Relaxed surfaces of NbTi5C3 (C2/m)

Miller indices refer to the conventional cell with roughly a = 5.3 Å, b = 9.2 Å, c = 10.4 Å, beta = 110.0°. A slab's termination, or an adsorbate's site, needn't be the most stable one. Unless it was free, the lattice is the bulk crystal's, which may come from another functional.

A (001) slab (12 C, 4 Nb and 20 Ti atoms), relaxed in r2SCAN:
36
Lattice="5.3493 0 0 -2.6746 4.6363 0 0 0 31.6079" pbc="T T F"
Ti 3.574 0 7.426
Ti 0.905 1.55 7.425
Ti -1.77 3.086 7.425
C 0.001 0 8.464
C 2.693 1.558 8.485
C 0.019 3.078 8.485
Nb 1.794 0 9.736
Ti -0.88 1.543 9.688
Ti 1.795 3.093 9.688
Nb 0.001 0 12.203
Ti 2.669 1.54 12.246
Ti -0.006 3.096 12.246
C 1.791 0 13.43
C 4.447 1.557 13.403
C 1.773 3.079 13.403
Ti 3.561 0 14.527
Ti 0.888 1.558 14.527
Ti 3.563 3.078 14.527
Ti 1.768 0 17.081
Ti 4.441 1.558 17.08
Ti 1.766 3.078 17.08
C 3.538 0 18.178
C 0.882 1.557 18.205
C 3.557 3.079 18.205
Nb 5.328 0 19.405
Ti 2.66 1.54 19.362
Ti -0.014 3.096 19.362
Nb 3.535 0 21.872
Ti 0.86 1.543 21.92
Ti 3.534 3.093 21.92
C 5.328 0 23.144
C 2.636 1.558 23.123
C -0.039 3.078 23.123
Ti 1.755 0 24.182
Ti 4.425 1.55 24.182
Ti 1.75 3.086 24.182

A (001) slab with CNbTi5 beyond the crystal's formula (22 C, 8 Nb and 40 Ti atoms), relaxed in r2SCAN:
70
Lattice="5.3525 0 0 -0.0064 9.267 0 0 0 31.6079" pbc="T T F"
Ti 0.607 4.576 7.336
Ti 3.541 6.145 7.405
Ti 0.822 7.65 7.441
Ti 3.476 9.208 7.437
Ti 0.82 1.547 7.457
Ti 3.42 3.172 7.542
C 2.605 1.476 8.491
C 5.244 3.037 8.532
C 5.299 6.125 8.516
C 2.586 7.672 8.498
C 5.278 9.238 8.465
Ti 4.37 1.513 9.693
Ti 1.732 6.097 9.68
Nb 4.385 7.658 9.733
Ti 1.699 9.219 9.693
Nb 1.725 3.068 9.773
Ti 4.438 4.595 9.756
Nb 0 -0.001 12.211
Ti 2.666 1.552 12.246
Ti 0.012 3.083 12.249
Nb 2.669 4.636 12.173
Ti 0.006 6.187 12.246
Ti 2.677 7.721 12.244
C 1.799 0.002 13.407
C 4.453 1.558 13.403
C 1.781 3.085 13.431
C 4.472 4.634 13.397
C 1.78 6.188 13.406
C 4.452 7.712 13.424
Ti 3.561 0.005 14.526
Ti 0.894 1.548 14.535
Ti 3.578 3.088 14.523
Ti 0.881 4.64 14.526
Ti 3.572 6.179 14.522
Ti 0.899 7.717 14.53
Ti 1.801 0.012 17.082
Ti 4.458 1.567 17.078
Ti 1.784 3.105 17.086
Ti 4.475 4.644 17.082
Ti 1.778 6.197 17.085
Ti 4.462 7.736 17.073
C 3.564 0.016 18.201
C 0.904 1.572 18.184
C 3.576 3.096 18.202
C 0.884 4.65 18.211
C 3.575 6.2 18.177
C 0.903 7.727 18.205
Nb 0.01 0.018 19.397
Ti 2.679 1.563 19.364
Ti -0.002 3.098 19.362
Nb 2.687 4.649 19.435
Ti 5.345 6.202 19.359
Ti 2.69 7.733 19.362
Nb 3.631 6.217 21.835
Ti 3.657 0.065 21.915
Nb 0.971 1.626 21.875
Ti 3.624 3.188 21.928
Ti 0.919 4.689 21.852
Ti 0.986 7.772 21.914
C 0.078 0.047 23.143
C 2.77 1.612 23.11
C 0.057 3.159 23.092
C 0.112 6.247 23.075
C 2.751 7.809 23.117
Ti 1.937 6.112 24.066
Ti 1.88 0.076 24.171
Ti 4.534 1.634 24.167
Ti 1.815 3.139 24.203
Ti 4.536 7.737 24.151
Ti 4.749 4.708 24.272

A (001) slab with Nb2Ti10 beyond the crystal's formula (6 C, 4 Nb and 20 Ti atoms), relaxed in r2SCAN:
30
Lattice="5.3493 0 0 -2.6746 4.6363 0 0 0 31.6079" pbc="T T F"
Ti 3.6 0 7.673
Ti 0.802 1.622 7.675
Ti 3.477 3.014 7.675
Nb 1.76 0 9.691
Ti 4.409 1.561 9.807
Ti 1.734 3.075 9.807
Nb 0.009 0 12.201
Ti 2.658 1.532 12.248
Ti -0.017 3.105 12.248
C 1.786 0 13.423
C 4.443 1.555 13.403
C 1.768 3.082 13.403
Ti 3.558 0 14.533
Ti 0.882 1.56 14.533
Ti 3.557 3.076 14.533
Ti 1.772 0 17.075
Ti 4.447 1.56 17.075
Ti 1.772 3.076 17.075
C 3.543 0 18.185
C 0.886 1.555 18.205
C 3.561 3.082 18.205
Nb 5.32 0 19.407
Ti 2.672 1.532 19.36
Ti -0.003 3.105 19.36
Ti 0.921 1.561 21.801
Ti -1.754 3.075 21.801
Nb 3.569 0 21.917
Ti 1.729 0 23.935
Ti -0.822 1.622 23.933
Ti 1.853 3.014 23.933
